Relaxed surfaces of Pd2Se (Pnma)

Miller indices refer to the conventional cell with roughly a = 11.4 Å, b = 3.8 Å, c = 9.3 Å. A slab's termination, or an adsorbate's site, needn't be the most stable one. Unless it was free, the lattice is the bulk crystal's, which may come from another functional.

A (111) slab (48 Pd and 24 Se atoms), relaxed in RPBE with the first 24 atoms held:
72
Lattice="10.023 0 0 1.5072 12.2237 0 0 0 24.0193" pbc="T T F"
Pd 3.715 5.493 10.565
Se 5.308 3.536 10.666
Pd 6.261 9.318 10.653
Pd 4.299 12.222 10.68
Pd 7.803 0.575 10.857
Pd 8.726 7.262 11.108
Pd 1.589 10.946 11.302
Pd 2.744 2.929 11.557
Se 1.337 5.096 11.603
Se 3.697 9.321 11.731
Se 7.669 11.138 11.83
Pd 7.416 4.64 11.933
Pd 5.094 1.283 12.087
Se 6.349 7.009 12.189
Se 10.32 8.826 12.288
Se 1.15 0.827 12.417
Pd 9.766 2.994 12.462
Pd 2.405 7.201 12.718
Pd 5.291 10.885 12.912
Pd 4.707 5.349 13.163
Pd 9.718 5.925 13.339
Se 7.202 2.388 13.353
Pd 7.756 8.829 13.366
Pd 8.795 0.431 13.454
Se 7.317 6.776 6.521
Se 5.128 3.437 7.141
Pd 5.134 5.986 7.36
Se 2.852 6.854 7.608
Pd 8.997 1.905 7.782
Se 1.45 2.419 7.764
Pd 2.939 4.466 7.946
Pd 7.471 4.634 7.861
Pd 6.345 8.569 7.982
Se 10.582 8.887 8.319
Se 4.952 10.587 8.293
Pd 8.848 7.125 8.368
Se 9.059 12.146 8.402
Pd 10.259 4.527 8.507
Pd 3.635 2.011 8.906
Pd 6.434 2.176 8.861
Pd 2.551 10.314 8.877
Pd 6.737 11.863 9.366
Pd 3.95 8.046 9.51
Pd 1.288 6.952 9.716
Pd 6.349 6.364 9.847
Se 8.572 3.367 9.865
Pd 0.563 1.626 10.049
Pd 9.173 9.962 9.999
Pd 1.924 4.298 13.971
Pd 4.844 8.185 14.02
Se 3.938 2.557 14.154
Pd 7.668 11.783 14.172
Pd 2.706 11.196 14.303
Pd 10.067 10.101 14.509
Pd 7.28 6.284 14.653
Pd 8.875 3.913 15.114
Pd 1.443 7.833 15.142
Pd 6.076 3.748 15.159
Pd 2.251 1.396 15.512
Se 4.958 6.002 15.617
Se 9.065 7.56 15.727
Se 3.435 9.26 15.7
Pd 5.169 11.022 15.651
Pd 7.672 9.578 16.037
Pd 9.571 1.458 16.073
Pd 5.039 1.29 16.158
Pd 3.513 4.019 16.238
Se 1.037 3.505 16.255
Se 11.165 11.293 16.411
Pd 8.883 12.161 16.659
Se 7.382 2.487 16.879
Se 6.7 11.371 17.498

A (111) slab with H added as an adsorbate (1 H, 48 Pd and 24 Se atoms), relaxed in RPBE with the first 36 atoms held:
73
Lattice="10.023 0 0 1.5072 12.2237 0 0 0 24.0193" pbc="T T F"
Se 7.317 6.776 5.271
Se 5.128 3.437 5.891
Pd 5.134 5.986 6.11
Se 2.852 6.854 6.358
Pd 8.997 1.905 6.532
Se 1.45 2.419 6.514
Pd 7.471 4.634 6.611
Pd 2.939 4.466 6.696
Pd 6.345 8.569 6.732
Se 4.952 10.587 7.043
Pd 8.848 7.125 7.118
Se 10.582 8.887 7.069
Se 9.059 12.146 7.152
Pd 10.259 4.527 7.257
Pd 6.434 2.176 7.611
Pd 2.551 10.314 7.627
Pd 3.635 2.011 7.656
Pd 6.737 11.863 8.116
Pd 3.95 8.046 8.26
Pd 1.288 6.952 8.466
Se 8.572 3.367 8.615
Pd 6.349 6.364 8.597
Pd 9.173 9.962 8.749
Pd 0.563 1.626 8.799
Pd 3.715 5.493 9.315
Se 5.308 3.536 9.416
Pd 6.261 9.318 9.403
Pd 4.299 12.222 9.43
Pd 7.803 0.575 9.607
Pd 8.726 7.262 9.858
Pd 1.589 10.946 10.052
Pd 2.744 2.929 10.307
Se 1.337 5.096 10.353
Se 3.697 9.321 10.481
Se 7.669 11.138 10.58
Pd 7.416 4.64 10.683
Pd 5.12 1.269 10.56
Se 6.416 7.102 10.909
Se 10.351 8.835 10.949
Se 1.311 0.876 11.191
Pd 2.526 7.261 11.182
Pd 9.906 3.107 11.32
Se 7.508 2.265 11.7
Pd 5.338 10.754 11.687
Pd 4.631 5.444 12.025
Pd 7.759 8.962 11.997
Pd 9.071 0.444 12.232
Pd 10.01 6.342 12.252
Se 4.235 2.823 12.636
Pd 1.993 4.448 12.76
Pd 4.933 8.147 12.888
Pd 7.841 11.821 12.859
Pd 2.938 11.225 13.079
Pd 10.281 10.076 13.198
Pd 6.461 3.856 13.53
Pd 7.591 6.548 13.582
Pd 1.986 7.875 13.759
Pd 2.436 1.647 13.947
Pd 9.209 4.242 13.976
Se 5.331 6.06 14.406
Se 9.566 7.792 14.431
Pd 5.434 11.152 14.446
Se 3.724 9.393 14.599
Pd 9.826 1.675 14.738
H 3.609 0.683 14.826
Pd 5.255 1.455 14.773
Pd 3.859 4.073 14.821
Pd 7.916 9.646 14.752
Se 1.337 3.669 15.082
Se 11.379 11.478 15.056
Pd 7.62 0.141 15.244
Se 7.609 2.703 15.441
Se 7.074 11.493 16.228

A (111) slab with H added as an adsorbate (1 H, 48 Pd and 24 Se atoms), relaxed in RPBE with the first 36 atoms held:
73
Lattice="10.023 0 0 1.5072 12.2237 0 0 0 24.0193" pbc="T T F"
Se 7.317 6.776 5.271
Se 5.128 3.437 5.891
Pd 5.134 5.986 6.11
Se 2.852 6.854 6.358
Pd 8.997 1.905 6.532
Se 1.45 2.419 6.514
Pd 7.471 4.634 6.611
Pd 2.939 4.466 6.696
Pd 6.345 8.569 6.732
Se 4.952 10.587 7.043
Pd 8.848 7.125 7.118
Se 10.582 8.887 7.069
Se 9.059 12.146 7.152
Pd 10.259 4.527 7.257
Pd 6.434 2.176 7.611
Pd 2.551 10.314 7.627
Pd 3.635 2.011 7.656
Pd 6.737 11.863 8.116
Pd 3.95 8.046 8.26
Pd 1.288 6.952 8.466
Se 8.572 3.367 8.615
Pd 6.349 6.364 8.597
Pd 9.173 9.962 8.749
Pd 0.563 1.626 8.799
Pd 3.715 5.493 9.315
Se 5.308 3.536 9.416
Pd 6.261 9.318 9.403
Pd 4.299 12.222 9.43
Pd 7.803 0.575 9.607
Pd 8.726 7.262 9.858
Pd 1.589 10.946 10.052
Pd 2.744 2.929 10.307
Se 1.337 5.096 10.353
Se 3.697 9.321 10.481
Se 7.669 11.138 10.58
Pd 7.416 4.64 10.683
Pd 5.122 1.263 10.561
Se 6.413 7.086 10.891
Se 10.367 8.811 10.954
Se 1.326 0.886 11.181
Pd 2.518 7.26 11.169
Pd 9.916 3.103 11.308
Se 7.537 2.258 11.684
Pd 5.329 10.785 11.672
Pd 4.64 5.417 11.996
Pd 7.72 8.926 12.102
Pd 9.091 0.421 12.222
Pd 10.061 6.353 12.285
Se 4.265 2.733 12.728
Pd 2.056 4.406 12.748
Pd 4.9 8.134 12.814
Pd 7.902 11.785 12.888
Pd 2.974 11.314 13.137
Pd 10.336 10.04 13.196
Pd 6.527 3.907 13.495
H 7.24 10.092 13.453
Pd 7.711 6.563 13.746
Pd 2.081 7.899 13.766
Pd 9.297 4.209 13.955
Pd 2.611 1.542 14.169
Se 5.376 6.085 14.347
Pd 5.495 11.228 14.424
Se 9.685 7.814 14.52
Se 3.822 9.452 14.57
Pd 5.392 1.533 14.749
Pd 9.893 1.611 14.707
Pd 3.924 4.085 14.836
Pd 8.025 9.714 14.963
Se 1.421 3.581 15.056
Se 11.371 11.414 15.107
Pd 7.656 0.146 15.321
Se 7.696 2.721 15.396
Se 6.996 11.708 16.273

A (111) slab with O added as an adsorbate (1 O, 48 Pd and 24 Se atoms), relaxed in RPBE with the first 36 atoms held:
73
Lattice="10.023 0 0 1.5072 12.2237 0 0 0 24.0193" pbc="T T F"
Se 7.317 6.776 5.271
Se 5.128 3.437 5.891
Pd 5.134 5.986 6.11
Se 2.852 6.854 6.358
Pd 8.997 1.905 6.532
Se 1.45 2.419 6.514
Pd 7.471 4.634 6.611
Pd 2.939 4.466 6.696
Pd 6.345 8.569 6.732
Se 4.952 10.587 7.043
Pd 8.848 7.125 7.118
Se 10.582 8.887 7.069
Se 9.059 12.146 7.152
Pd 10.259 4.527 7.257
Pd 6.434 2.176 7.611
Pd 2.551 10.314 7.627
Pd 3.635 2.011 7.656
Pd 6.737 11.863 8.116
Pd 3.95 8.046 8.26
Pd 1.288 6.952 8.466
Se 8.572 3.367 8.615
Pd 6.349 6.364 8.597
Pd 9.173 9.962 8.749
Pd 0.563 1.626 8.799
Pd 3.715 5.493 9.315
Se 5.308 3.536 9.416
Pd 6.261 9.318 9.403
Pd 4.299 12.222 9.43
Pd 7.803 0.575 9.607
Pd 8.726 7.262 9.858
Pd 1.589 10.946 10.052
Pd 2.744 2.929 10.307
Se 1.337 5.096 10.353
Se 3.697 9.321 10.481
Se 7.669 11.138 10.58
Pd 7.416 4.64 10.683
Pd 5.119 1.26 10.557
Se 6.421 7.086 10.912
Se 10.337 8.843 10.98
Se 1.313 0.884 11.176
Pd 2.513 7.276 11.182
Pd 9.896 3.108 11.301
Se 7.523 2.247 11.698
Pd 5.331 10.769 11.671
Pd 4.592 5.466 12.005
Pd 7.771 8.968 11.995
Pd 9.098 0.442 12.253
Pd 10.068 6.373 12.284
Se 4.247 2.693 12.72
Pd 2.018 4.368 12.745
Pd 4.949 8.167 12.868
Pd 7.868 11.841 12.855
Pd 2.941 11.258 13.117
Pd 10.262 10.1 13.25
Pd 6.477 3.905 13.464
Pd 7.64 6.556 13.602
Pd 2.023 7.977 13.754
Pd 9.277 4.215 13.935
Pd 2.565 1.554 14.124
Se 5.353 6.073 14.365
Pd 5.454 11.222 14.37
Se 9.585 7.828 14.466
Se 3.813 9.445 14.6
Pd 7.856 9.642 14.745
Pd 5.376 1.491 14.765
Pd 9.898 1.611 14.779
Pd 3.903 4.071 14.808
Se 1.404 3.609 15.074
Se 11.424 11.419 15.135
Pd 7.665 0.058 15.283
Se 7.671 2.67 15.353
Se 7.002 11.574 16.179
O 7.564 3.29 16.896

A (111) slab with O added as an adsorbate (1 O, 48 Pd and 24 Se atoms), relaxed in RPBE with the first 36 atoms held:
73
Lattice="10.023 0 0 1.5072 12.2237 0 0 0 24.0193" pbc="T T F"
Se 7.317 6.776 5.271
Se 5.128 3.437 5.891
Pd 5.134 5.986 6.11
Se 2.852 6.854 6.358
Pd 8.997 1.905 6.532
Se 1.45 2.419 6.514
Pd 7.471 4.634 6.611
Pd 2.939 4.466 6.696
Pd 6.345 8.569 6.732
Se 4.952 10.587 7.043
Pd 8.848 7.125 7.118
Se 10.582 8.887 7.069
Se 9.059 12.146 7.152
Pd 10.259 4.527 7.257
Pd 6.434 2.176 7.611
Pd 2.551 10.314 7.627
Pd 3.635 2.011 7.656
Pd 6.737 11.863 8.116
Pd 3.95 8.046 8.26
Pd 1.288 6.952 8.466
Se 8.572 3.367 8.615
Pd 6.349 6.364 8.597
Pd 9.173 9.962 8.749
Pd 0.563 1.626 8.799
Pd 3.715 5.493 9.315
Se 5.308 3.536 9.416
Pd 6.261 9.318 9.403
Pd 4.299 12.222 9.43
Pd 7.803 0.575 9.607
Pd 8.726 7.262 9.858
Pd 1.589 10.946 10.052
Pd 2.744 2.929 10.307
Se 1.337 5.096 10.353
Se 3.697 9.321 10.481
Se 7.669 11.138 10.58
Pd 7.416 4.64 10.683
Pd 5.101 1.238 10.541
Se 6.411 7.076 10.896
Se 10.331 8.859 10.991
Se 1.344 0.893 11.208
Pd 2.465 7.286 11.187
Pd 10.016 3.111 11.397
Se 7.624 2.306 11.68
Pd 5.354 10.736 11.691
Pd 4.56 5.391 12.009
Pd 7.753 8.894 12.063
Pd 9.106 0.415 12.225
Pd 9.805 6.755 12.46
Se 4.333 2.59 12.666
Pd 4.907 8.105 12.842
Pd 1.851 4.953 12.861
Pd 7.892 11.749 12.862
Pd 2.975 11.233 13.09
Pd 10.296 10.06 13.269
Pd 6.489 3.922 13.473
Pd 2.052 7.88 13.823
Pd 9.2 4.388 13.938
Pd 7.56 6.721 14.032
Pd 2.535 1.503 14.073
Se 5.244 6.053 14.369
Pd 5.479 11.187 14.409
Pd 3.792 3.997 14.646
Se 3.815 9.421 14.59
Pd 5.367 1.481 14.697
Pd 9.809 1.758 14.679
Se 9.646 7.921 14.726
Pd 7.89 9.686 14.825
Se 1.324 3.67 14.958
Se 1.449 11.565 15.067
Pd 7.667 0.121 15.238
Se 7.594 2.743 15.396
Se 7.024 11.649 16.214
O 1.405 4.302 16.516

A (111) slab (48 Pd and 24 Se atoms), relaxed in RPBE with the first 36 atoms held:
72
Lattice="10.023 0 0 1.5072 12.2237 0 0 0 24.0193" pbc="T T F"
Se 7.317 6.776 5.271
Se 5.128 3.437 5.891
Pd 5.134 5.986 6.11
Se 2.852 6.854 6.358
Pd 8.997 1.905 6.532
Se 1.45 2.419 6.514
Pd 7.471 4.634 6.611
Pd 2.939 4.466 6.696
Pd 6.345 8.569 6.732
Se 4.952 10.587 7.043
Pd 8.848 7.125 7.118
Se 10.582 8.887 7.069
Se 9.059 12.146 7.152
Pd 10.259 4.527 7.257
Pd 6.434 2.176 7.611
Pd 2.551 10.314 7.627
Pd 3.635 2.011 7.656
Pd 6.737 11.863 8.116
Pd 3.95 8.046 8.26
Pd 1.288 6.952 8.466
Se 8.572 3.367 8.615
Pd 6.349 6.364 8.597
Pd 9.173 9.962 8.749
Pd 0.563 1.626 8.799
Pd 3.715 5.493 9.315
Se 5.308 3.536 9.416
Pd 6.261 9.318 9.403
Pd 4.299 12.222 9.43
Pd 7.803 0.575 9.607
Pd 8.726 7.262 9.858
Pd 1.589 10.946 10.052
Pd 2.744 2.929 10.307
Se 1.337 5.096 10.353
Se 3.697 9.321 10.481
Se 7.669 11.138 10.58
Pd 7.416 4.64 10.683
Pd 5.115 1.266 10.558
Se 6.425 7.099 10.907
Se 10.339 8.84 10.974
Se 1.312 0.885 11.175
Pd 2.53 7.261 11.19
Pd 9.906 3.112 11.301
Se 7.511 2.265 11.684
Pd 5.33 10.768 11.673
Pd 4.635 5.438 12.002
Pd 7.761 8.972 12.009
Pd 9.077 0.449 12.223
Pd 10.058 6.377 12.279
Se 4.229 2.724 12.718
Pd 2.04 4.416 12.738
Pd 7.844 11.854 12.846
Pd 4.927 8.156 12.854
Pd 2.939 11.28 13.103
Pd 10.266 10.105 13.229
Pd 6.493 3.893 13.496
Pd 7.636 6.56 13.606
Pd 2.011 7.966 13.758
Pd 9.263 4.231 13.939
Pd 2.558 1.558 14.142
Se 5.347 6.077 14.364
Pd 5.44 11.241 14.38
Se 9.575 7.85 14.464
Se 3.801 9.45 14.586
Pd 5.366 1.521 14.744
Pd 9.867 1.653 14.718
Pd 3.898 4.077 14.829
Pd 7.882 9.7 14.758
Se 1.39 3.622 15.055
Se 11.407 11.463 15.097
Pd 7.65 0.124 15.239
Se 7.659 2.713 15.395
Se 7.004 11.629 16.172

A (111) slab with O2H added as an adsorbate (1 H, 2 O, 48 Pd and 24 Se atoms), relaxed in RPBE with the first 36 atoms held:
75
Lattice="10.023 0 0 1.5072 12.2237 0 0 0 24.0193" pbc="T T F"
Se 7.317 6.776 5.271
Se 5.128 3.437 5.891
Pd 5.134 5.986 6.11
Se 2.852 6.854 6.358
Pd 8.997 1.905 6.532
Se 1.45 2.419 6.514
Pd 7.471 4.634 6.611
Pd 2.939 4.466 6.696
Pd 6.345 8.569 6.732
Se 4.952 10.587 7.043
Pd 8.848 7.125 7.118
Se 10.582 8.887 7.069
Se 9.059 12.146 7.152
Pd 10.259 4.527 7.257
Pd 6.434 2.176 7.611
Pd 2.551 10.314 7.627
Pd 3.635 2.011 7.656
Pd 6.737 11.863 8.116
Pd 3.95 8.046 8.26
Pd 1.288 6.952 8.466
Se 8.572 3.367 8.615
Pd 6.349 6.364 8.597
Pd 9.173 9.962 8.749
Pd 0.563 1.626 8.799
Pd 3.715 5.493 9.315
Se 5.308 3.536 9.416
Pd 6.261 9.318 9.403
Pd 4.299 12.222 9.43
Pd 7.803 0.575 9.607
Pd 8.726 7.262 9.858
Pd 1.589 10.946 10.052
Pd 2.744 2.929 10.307
Se 1.337 5.096 10.353
Se 3.697 9.321 10.481
Se 7.669 11.138 10.58
Pd 7.416 4.64 10.683
Pd 5.117 1.273 10.559
Se 6.425 7.1 10.911
Se 10.345 8.845 10.948
Se 1.295 0.875 11.171
Pd 2.516 7.266 11.18
Pd 9.907 3.108 11.295
Se 7.474 2.25 11.682
Pd 5.32 10.78 11.662
Pd 4.62 5.47 11.974
Pd 7.749 8.978 11.998
Pd 9.049 0.436 12.217
Pd 10.065 6.287 12.253
Se 4.122 2.734 12.818
Pd 2.109 4.376 12.813
Pd 4.935 8.178 12.864
Pd 7.81 11.836 12.857
Pd 2.897 11.233 13.095
Pd 10.24 10.075 13.211
Pd 6.431 3.855 13.481
Pd 7.602 6.51 13.514
Pd 1.976 7.912 13.752
Pd 9.199 4.175 13.901
Pd 2.488 1.461 14.24
Se 5.315 6.044 14.307
Se 9.537 7.79 14.408
Pd 5.404 11.169 14.368
Se 3.74 9.409 14.598
Pd 9.79 1.601 14.723
Pd 5.3 1.474 14.76
Pd 7.861 9.648 14.753
Se 1.293 3.563 15.039
Pd 3.867 3.998 15.042
Se 11.35 11.415 15.096
Pd 7.59 0.07 15.255
Se 7.596 2.662 15.386
Se 6.951 11.559 16.17
O 4.151 4.037 17.058
O 5.254 4.834 17.498
H 5.895 4.148 17.777

A (111) slab with O2H added as an adsorbate (1 H, 2 O, 48 Pd and 24 Se atoms), relaxed in RPBE with the first 36 atoms held:
75
Lattice="10.023 0 0 1.5072 12.2237 0 0 0 24.0193" pbc="T T F"
Se 7.317 6.776 5.271
Se 5.128 3.437 5.891
Pd 5.134 5.986 6.11
Se 2.852 6.854 6.358
Pd 8.997 1.905 6.532
Se 1.45 2.419 6.514
Pd 7.471 4.634 6.611
Pd 2.939 4.466 6.696
Pd 6.345 8.569 6.732
Se 4.952 10.587 7.043
Pd 8.848 7.125 7.118
Se 10.582 8.887 7.069
Se 9.059 12.146 7.152
Pd 10.259 4.527 7.257
Pd 6.434 2.176 7.611
Pd 2.551 10.314 7.627
Pd 3.635 2.011 7.656
Pd 6.737 11.863 8.116
Pd 3.95 8.046 8.26
Pd 1.288 6.952 8.466
Se 8.572 3.367 8.615
Pd 6.349 6.364 8.597
Pd 9.173 9.962 8.749
Pd 0.563 1.626 8.799
Pd 3.715 5.493 9.315
Se 5.308 3.536 9.416
Pd 6.261 9.318 9.403
Pd 4.299 12.222 9.43
Pd 7.803 0.575 9.607
Pd 8.726 7.262 9.858
Pd 1.589 10.946 10.052
Pd 2.744 2.929 10.307
Se 1.337 5.096 10.353
Se 3.697 9.321 10.481
Se 7.669 11.138 10.58
Pd 7.416 4.64 10.683
Pd 5.117 1.28 10.553
Se 6.432 7.073 10.901
Se 10.344 8.881 10.924
Se 1.269 0.874 11.166
Pd 2.473 7.299 11.164
Pd 9.906 3.111 11.3
Se 7.441 2.267 11.68
Pd 5.317 10.706 11.705
Pd 7.789 8.937 11.969
Pd 4.59 5.749 12.101
Pd 9.004 0.443 12.224
Pd 10.032 6.239 12.227
Se 4.051 2.711 12.837
Pd 2.126 4.418 12.802
Pd 7.734 11.831 12.855
Pd 2.821 11.179 13.032
Pd 10.141 10.075 13.241
Pd 7.528 6.436 13.403
Pd 5.338 8.367 13.422
Pd 6.327 3.839 13.476
Pd 1.884 7.863 13.744
Pd 9.105 4.157 13.889
Pd 2.372 1.461 14.194
Se 9.403 7.772 14.34
Pd 5.264 11.171 14.406
Se 5.342 6.024 14.474
Se 3.551 9.406 14.644
Pd 9.698 1.62 14.734
Pd 7.689 9.625 14.697
Pd 5.212 1.444 14.75
Se 1.215 3.59 15.007
Pd 3.786 3.987 15.062
Se 11.298 11.444 15.072
Pd 7.515 0.054 15.251
Se 7.499 2.656 15.39
Se 6.881 11.519 16.16
O 4.297 4.259 17.011
O 3.562 3.411 17.9
H 4.269 2.822 18.235

A (111) slab (48 Pd and 24 Se atoms), relaxed in RPBE with the first 36 atoms held:
72
Lattice="10.023 0 0 1.5072 12.2237 0 0 0 24.0193" pbc="T T F"
Se 7.317 6.776 5.271
Se 5.128 3.437 5.891
Pd 5.134 5.986 6.11
Se 2.852 6.854 6.358
Pd 8.997 1.905 6.532
Se 1.45 2.419 6.514
Pd 7.471 4.634 6.611
Pd 2.939 4.466 6.696
Pd 6.345 8.569 6.732
Se 4.952 10.587 7.043
Pd 8.848 7.125 7.118
Se 10.582 8.887 7.069
Se 9.059 12.146 7.152
Pd 10.259 4.527 7.257
Pd 6.434 2.176 7.611
Pd 2.551 10.314 7.627
Pd 3.635 2.011 7.656
Pd 6.737 11.863 8.116
Pd 3.95 8.046 8.26
Pd 1.288 6.952 8.466
Se 8.572 3.367 8.615
Pd 6.349 6.364 8.597
Pd 9.173 9.962 8.749
Pd 0.563 1.626 8.799
Pd 3.715 5.493 9.315
Se 5.308 3.536 9.416
Pd 6.261 9.318 9.403
Pd 4.299 12.222 9.43
Pd 7.803 0.575 9.607
Pd 8.726 7.262 9.858
Pd 1.589 10.946 10.052
Pd 2.744 2.929 10.307
Se 1.337 5.096 10.353
Se 3.697 9.321 10.481
Se 7.669 11.138 10.58
Pd 7.416 4.64 10.683
Pd 5.108 1.272 10.564
Se 6.431 7.07 10.904
Se 10.348 8.874 10.931
Se 1.28 0.877 11.169
Pd 2.484 7.296 11.169
Pd 9.91 3.107 11.311
Se 7.489 2.279 11.676
Pd 5.328 10.682 11.721
Pd 7.807 8.931 11.978
Pd 4.613 5.752 12.145
Pd 9.027 0.444 12.241
Pd 10.028 6.288 12.239
Pd 2.08 4.423 12.729
Se 4.159 2.653 12.755
Pd 7.76 11.827 12.853
Pd 2.869 11.22 13.048
Pd 10.184 10.078 13.251
Pd 6.384 3.843 13.475
Pd 7.556 6.454 13.468
Pd 5.373 8.369 13.477
Pd 1.932 7.874 13.754
Pd 9.18 4.188 13.93
Pd 2.455 1.535 14.149
Se 9.445 7.793 14.371
Pd 5.308 11.197 14.423
Se 5.378 6.032 14.54
Pd 9.783 1.647 14.745
Se 3.58 9.436 14.657
Pd 7.73 9.647 14.707
Pd 5.276 1.463 14.752
Pd 3.846 4.07 14.851
Se 1.323 3.627 15.044
Se 11.35 11.466 15.074
Pd 7.576 0.08 15.239
Se 7.564 2.679 15.392
Se 6.939 11.552 16.168
